Relaxed surfaces of PbCoTaW (P4/nmm)

Miller indices refer to the conventional cell with roughly a = 3.2 Å, c = 14.5 Å. A slab's termination, or an adsorbate's site, needn't be the most stable one. Unless it was free, the lattice is the bulk crystal's, which may come from another functional.

A (001) slab (4 Co, 4 Pb, 4 Ta and 4 W atoms), relaxed in r2SCAN:
16
Lattice="3.1725 0 0 0 3.1725 0 0 0 41.2023" pbc="T T F"
Pb 0.793 0.793 7.448
Co 2.379 2.379 9.411
Ta 0.793 0.793 10.705
W 2.379 2.379 12.411
W 0.793 0.793 13.931
Ta 2.379 2.379 15.632
Co 0.793 0.793 16.943
Pb 2.379 2.379 18.887
Pb 0.793 0.793 22.315
Co 2.379 2.379 24.26
Ta 0.793 0.793 25.57
W 2.379 2.379 27.272
W 0.793 0.793 28.791
Ta 2.379 2.379 30.498
Co 0.793 0.793 31.792
Pb 2.379 2.379 33.754
